Relaxed surfaces of HgGeTe (P3m1)

Miller indices refer to the conventional cell with roughly a = 4.3 Å, c = 5.7 Å. A slab's termination, or an adsorbate's site, needn't be the most stable one. Unless it was free, the lattice is the bulk crystal's, which may come from another functional.

A (21-32) slab (20 Ge, 20 Hg and 20 Te atoms), relaxed in r2SCAN+rVV10 with the first 20 atoms held:
60
Lattice="9.9219 0 0 2.7538 13.5172 0 0 0 26.4203" pbc="T T F"
Te 4.898 4.938 11.835
Te 6.275 11.696 11.835
Ge 7.468 0.66 11.977
Hg 1.367 2.983 12.02
Ge 8.845 7.419 11.977
Hg 2.744 9.741 12.02
Te 0.103 0.13 13.047
Te 1.48 6.889 13.047
Ge 4.05 2.611 13.189
Hg 7.871 4.933 13.232
Ge 5.427 9.37 13.189
Hg 9.248 11.692 13.232
Te 6.607 2.081 14.259
Te 7.984 8.839 14.259
Hg 3.076 0.126 14.443
Ge 10.554 4.562 14.4
Hg 4.453 6.884 14.443
Ge 11.93 11.321 14.4
Te 3.189 4.032 15.47
Te 4.566 10.79 15.47
Hg 6.065 1.998 7.091
Ge 5.12 12.683 7.168
Te 7.645 12.389 7.905
Te 6.652 5.9 8.134
Ge 8.974 1.227 8.333
Ge 10.817 8.667 8.309
Hg 3.108 3.939 8.365
Hg 4.294 10.454 8.442
Hg 9.236 6.66 8.778
Te 1.623 0.852 9.202
Te 3.223 7.862 9.318
Ge 5.858 3.724 9.444
Hg 10.778 12.505 9.519
Ge 7.098 10.323 9.57
Te 8.354 2.837 10.416
Te 9.694 9.889 10.527
Hg 4.873 1.028 10.616
Ge 2.445 5.575 10.743
Hg 6.227 7.731 10.722
Ge 3.766 12.235 10.845
Hg 11.083 8.671 15.555
Hg 9.622 2.023 15.665
Ge 8.528 13.343 15.688
Ge 7.128 6.593 15.803
Te 9.688 5.86 16.701
Te 11.095 12.689 16.666
Ge 2.392 1.763 16.87
Ge 3.897 8.48 16.992
Hg 6.001 4.474 17.481
Ge 10.418 10.268 17.623
Te 4.912 1.269 17.871
Ge 9.01 3.445 17.901
Te 6.427 8.074 17.974
Hg 7.653 10.721 18.126
Hg 3.266 5.886 18.376
Hg 4.566 12.089 18.578
Te 1.362 2.88 19.08
Te 2.663 9.888 19.075
Ge 6.896 12.815 19.511
Hg 8.025 0.877 19.718

A (11-22) slab (9 Ge, 9 Hg and 9 Te atoms), relaxed in r2SCAN+rVV10 with the first 9 atoms held:
27
Lattice="6.8974 0 0 0 7.1323 0 0 0 28.3816" pbc="T T F"
Ge 4.596 1.189 12.085
Hg 1.966 0 12.694
Te 5.816 5.944 12.993
Ge 3.367 4.755 13.737
Hg 0.737 3.566 14.346
Te 4.587 2.377 14.645
Ge 2.138 1.189 15.389
Hg 6.405 0 15.998
Te 3.358 5.944 16.296
Ge 1.136 4.937 7.078
Te 2.655 2.812 7.721
Hg 5.531 3.901 7.65
Ge 0.287 1.402 8.656
Hg 4.495 0.173 9.117
Te 1.315 6.135 9.501
Ge 5.805 4.827 10.494
Hg 3.241 3.568 10.896
Te 0.164 2.445 11.171
Ge 0.936 4.789 17.17
Te 2.144 2.388 17.82
Hg 5.102 3.667 18.069
Ge 6.655 1.092 18.985
Hg 4.084 0.078 19.748
Te 1.033 5.89 19.657
Ge 5.593 4.421 20.64
Hg 3.164 2.913 20.986
Te 0.026 2.238 21.383

A (21-31) slab (10 Ge, 10 Hg and 10 Te atoms), relaxed in r2SCAN+rVV10 with the first 12 atoms held:
30
Lattice="6.8974 0 0 0.7515 8.9957 0 0 0 26.8426" pbc="T T F"
Ge 2.138 8.058 11.059
Hg 3.195 3.126 11.519
Te 4.587 6.904 11.855
Ge 5.825 2.095 12.368
Hg 0.737 6.158 12.828
Te 1.377 0.941 13.165
Ge 3.367 5.128 13.678
Hg 4.425 0.196 14.138
Te 5.816 3.974 14.474
Ge 0.909 8.161 14.987
Hg 1.966 3.228 15.447
Te 3.358 7.006 15.784
Ge 2.949 7.693 7.182
Hg 3.243 3.67 7.25
Te 5.422 6.863 7.768
Ge 6.629 1.754 8.501
Hg 1.696 5.939 8.812
Te 2.201 0.753 8.975
Ge 4.53 5.144 9.69
Hg 6.227 8.926 10.112
Te 6.957 3.828 10.247
Ge 4.428 2.081 16.669
Te 6.949 0.983 17.038
Hg 6.461 6.05 16.998
Ge 2.398 5.294 17.771
Hg 3.256 0.368 18.427
Te 4.762 4.068 18.458
Ge 6.857 8.063 18.728
Hg 1.49 2.903 19.571
Te 2.318 7.219 19.688

A (11-25) slab (11 Ge, 11 Hg and 11 Te atoms), relaxed in r2SCAN+rVV10 with the first 15 atoms held:
33
Lattice="7.1323 0 0 3.5661 11.6874 0 0 0 26.8852" pbc="T T F"
Hg 3.566 4.425 11.029
Ge 2.377 7.065 11.592
Hg 7.132 2.611 12.004
Te 8.321 9.598 11.957
Ge 5.944 5.251 12.567
Te 4.755 7.785 12.932
Hg 3.566 0.798 12.979
Ge 2.377 3.438 13.542
Te 8.321 5.971 13.906
Hg 3.566 10.672 13.953
Ge 5.944 1.624 14.517
Te 4.755 4.158 14.881
Hg 7.132 8.858 14.928
Ge 5.944 11.498 15.491
Te 1.189 2.344 15.856
Hg 6.902 9.958 8.079
Ge 2.334 0.968 8.732
Hg 4.144 6.882 8.982
Hg 1.248 3.414 9.36
Ge 9.449 10.699 9.648
Te 4.757 1.485 9.801
Hg 7.178 6.036 9.903
Ge 6.044 8.745 10.65
Te 4.753 11.395 10.868
Hg 3.578 7.042 15.96
Ge 9.54 9.773 16.545
Te 4.748 0.569 16.754
Hg 7.048 5.22 17.052
Ge 5.942 7.961 17.507
Te 4.774 10.479 17.782
Ge 2.512 6.263 18.317
Te 8.349 8.634 18.731
Te 4.797 6.713 19.56

A (31-41) slab (22 Ge, 22 Hg and 22 Te atoms), relaxed in r2SCAN+rVV10 with the first 24 atoms held:
66
Lattice="12.2194 0 0 1.927 13.6596 0 0 0 24.9873" pbc="T T F"
Te 7.716 1.245 10.968
Hg 4.155 3.152 11.042
Ge 12.578 5.515 11.025
Te 8.679 8.075 10.968
Hg 5.118 9.982 11.042
Ge 13.541 12.345 11.025
Te 11.185 3.238 11.941
Te 12.148 10.068 11.941
Ge 2.864 0.679 11.998
Hg 7.624 5.146 12.015
Ge 3.828 7.508 11.998
Hg 8.588 11.976 12.015
Te 2.435 5.232 12.915
Te 3.398 12.061 12.915
Hg 10.13 0.309 12.989
Ge 6.333 2.672 12.972
Hg 11.093 7.139 12.989
Ge 7.297 9.502 12.972
Te 4.94 0.395 13.888
Ge 9.802 4.665 13.945
Te 5.904 7.225 13.888
Ge 10.766 11.495 13.945
Hg 1.38 2.303 13.963
Hg 2.343 9.132 13.963
Hg 3.813 2.3 6.897
Hg 7.19 0.41 7.209
Ge 12.734 11.248 7.29
Hg 7.16 3.892 7.705
Te 11.488 9.034 8.014
Te 10.47 2.013 8.059
Ge 3.069 6.549 8.267
Ge 3.975 13.479 8.251
Hg 10.502 5.8 8.802
Te 2.709 11.136 8.946
Hg 11.505 13.025 8.894
Te 1.842 4.323 9.017
Ge 5.572 1.621 9.282
Ge 6.602 8.53 9.297
Te 6.109 12.997 9.839
Hg 0.529 1.303 9.872
Ge 9.205 3.458 9.947
Te 5.223 6.279 9.916
Hg 1.487 7.992 9.885
Ge 10.238 10.451 9.963
Te 8.317 2.464 14.82
Te 9.32 9.309 14.802
Ge 2.143 13.444 14.991
Ge 1.143 6.499 15.055
Hg 5.638 11.335 15.205
Te 11.807 4.18 15.832
Ge 4.697 8.682 15.893
Te 12.839 11.28 15.865
Ge 3.671 1.728 15.985
Hg 5.113 4.702 16.217
Hg 8.527 6.162 16.156
Ge 7.807 10.69 16.566
Hg 10.852 1.489 16.725
Te 3.125 6.629 16.924
Te 4.082 13.278 16.857
Ge 7.2 3.428 17.116
Hg 11.305 7.567 17.073
Hg 9.481 12.91 17.148
Te 5.623 1.321 17.824
Te 6.659 8.662 17.758
Ge 11.993 12.849 17.858
Hg 2.101 3.336 17.982

A (12-33) slab (10 Ge, 10 Hg and 10 Te atoms), relaxed in r2SCAN+rVV10 with the first 12 atoms held:
30
Lattice="6.8974 0 0 1.2292 10.8252 0 0 0 24.5888" pbc="T T F"
Te 7.523 10.111 10.395
Hg 2.444 0.506 10.508
Ge 5.074 1.773 10.929
Te 0.626 3.062 11.483
Hg 3.673 4.282 11.597
Ge 6.303 5.55 12.017
Te 1.855 6.838 12.571
Hg 4.902 8.058 12.685
Ge 7.532 9.326 13.106
Te 3.084 10.615 13.66
Hg 4.902 1.01 13.773
Ge 0.635 2.277 14.194
Hg 1.436 10.37 7.088
Te 5.128 9.649 7.17
Hg 1.284 3.902 7.669
Ge 2.59 1.019 7.832
Te 4.927 2.627 8.319
Hg 2.438 7.773 8.633
Ge 3.807 4.994 9.014
Te 6.217 6.294 9.392
Ge 5.098 8.84 9.742
Te 3.072 3.626 14.67
Hg 6.241 4.825 15.044
Ge 2.052 6.191 15.242
Te 4.455 7.407 15.942
Hg 7.536 8.716 16.036
Ge 3.414 9.841 16.31
Te 4.531 0.61 17.055
Hg 0.55 1.648 17.053
Ge 3.063 2.817 17.3

A (11-25) slab (11 Ge, 11 Hg and 11 Te atoms), relaxed in r2SCAN+rVV10 with the first 14 atoms held:
33
Lattice="7.1323 0 0 3.5661 11.6874 0 0 0 25.9104" pbc="T T F"
Hg 3.566 4.425 11.029
Te 4.755 11.412 10.982
Ge 2.377 7.065 11.592
Hg 7.132 2.611 12.004
Te 8.321 9.598 11.957
Ge 5.944 5.251 12.567
Te 4.755 7.785 12.932
Hg 3.566 0.798 12.979
Ge 2.377 3.438 13.542
Te 8.321 5.971 13.906
Hg 3.566 10.672 13.953
Ge 5.944 1.624 14.517
Te 4.755 4.158 14.881
Hg 7.132 8.858 14.928
Hg 6.773 0.49 7.19
Ge 5.825 3.014 7.912
Hg 7.098 9.776 8.03
Ge 2.253 0.883 8.713
Te 1.144 3.392 8.88
Hg 3.604 7.949 8.931
Ge 9.54 10.722 9.687
Te 4.695 1.528 9.935
Hg 7.026 6.191 9.891
Ge 5.966 8.813 10.683
Ge 5.994 11.528 15.545
Te 1.217 2.323 15.769
Hg 3.355 6.864 16.427
Ge 9.49 9.721 16.542
Te 4.79 0.58 16.778
Hg 7.727 5.422 17.29
Ge 6.117 8.06 17.32
Te 4.764 10.417 17.726
Te 8.272 8.747 18.707

A (11-24) slab (10 Ge, 10 Hg and 10 Te atoms), relaxed in r2SCAN+rVV10 with the first 12 atoms held:
30
Lattice="7.1323 0 0 0 9.9219 0 0 0 27.3056" pbc="T T F"
Hg 0 3.076 11.723
Ge 5.944 5.759 12.024
Te 4.755 8.316 12.138
Hg 3.566 1.367 12.871
Ge 2.377 4.05 13.172
Te 1.189 6.607 13.286
Hg 0 9.58 14.019
Ge 5.944 2.341 14.321
Te 4.755 4.898 14.434
Hg 3.566 7.871 15.168
Ge 2.377 0.632 15.469
Te 1.189 3.189 15.583
Hg 3.05 8.733 8.366
Ge 2.065 1.506 8.668
Hg 0.96 4.063 9.05
Hg 6.987 6.772 9.312
Te 4.472 2.118 9.69
Ge 5.804 9.309 9.776
Hg 3.588 4.807 10.488
Te 0.999 0.326 10.893
Ge 2.509 7.328 10.913
Hg 0.076 6.171 16.285
Te 4.767 1.461 16.651
Ge 6.005 8.89 16.675
Hg 3.472 4.448 17.626
Ge 2.377 7.225 17.811
Te 1.213 9.76 17.858
Ge 6.103 5.579 18.667
Te 4.803 7.962 18.955
Te 1.22 6.124 19.947
